Relaxed point defects in Ca7Sb2Mg2Te6 (R-3m)

Each is one defect in a periodic cell, named by the atoms that it adds and removes. Nearby atoms may have rearranged, and its site needn't be the most stable one. Unless it was free, the lattice is the bulk crystal's, which may come from another functional.

One Te vacancy (Ca28Mg8Sb8Te23), relaxed in r2SCAN+rVV10:
67
Lattice="-9.2416 -5.3356 7.2292 0 10.6712 7.2292 -9.2416 5.3356 -7.2292" pbc="T T T"
Mg -9.258 5.341 -6.528
Te -11.566 4.018 -5.39
Te -6.999 4.059 -5.345
Te -9.254 7.952 -5.336
Ca -9.255 10.679 -3.589
Ca -13.865 2.669 -3.504
Ca -4.669 2.686 -3.519
Ca -9.284 2.952 -3.532
Ca -11.337 6.503 -3.517
Ca -7.193 6.561 -3.474
Te -11.577 9.365 -1.745
Te -7.076 9.421 -1.736
Te -9.278 13.347 -1.745
Te -16.269 1.343 -1.624
Te -11.56 1.339 -1.648
Te -7.027 1.322 -1.601
Sb -9.295 5.327 -1.577
Te -13.919 5.414 -1.624
Te -4.568 5.361 -1.523
Ca -4.68 -0.065 0.09
Ca -2.324 3.668 0.129
Ca -9.261 8.003 0.146
Ca -11.583 12.023 0.076
Ca -6.941 12.022 0.146
Ca -13.882 0.035 0.183
Ca -16.186 4.009 0.209
Ca -11.592 4.001 0.183
Ca -7.022 4.029 0.183
Mg -9.23 -0.007 0.675
Mg -13.876 8.015 0.702
Te -13.883 10.675 1.839
Te -11.529 -1.265 1.909
Te -9.289 2.613 1.909
Te -7.106 6.607 1.916
Te -16.135 6.706 1.893
Te -11.636 6.699 1.884
Te -4.654 10.854 1.916
Te -6.98 -1.306 1.957
Sb -4.66 2.638 1.964
Sb -9.298 10.704 1.972
Sb -13.91 2.695 2.162
Ca -4.642 5.667 3.464
Ca -6.692 9.199 3.516
Ca -2.608 9.19 3.464
Ca -11.429 1.263 3.704
Ca -9.282 5.369 3.71
Ca -15.921 9.235 3.712
Ca -11.819 9.232 3.697
Ca -9.306 -2.344 3.783
Ca -7.244 1.228 3.783
Ca -13.899 5.616 3.756
Mg -4.605 2.715 4.669
Mg -9.25 10.676 4.682
Mg -13.973 2.732 5.03
Te -6.836 4.067 5.517
Sb -4.61 7.997 5.511
Te -2.319 11.89 5.517
Te -9.279 8.093 5.628
Te -11.548 3.944 5.706
Sb -13.881 8.054 5.653
Sb -9.403 0.093 5.83
Ca -6.904 6.753 7.319
Ca -8.959 2.846 7.359
Ca -11.621 6.734 7.413
Mg -11.968 1.574 7.667
Sb -9.235 5.385 9.193
Mg -9.275 5.298 11.898
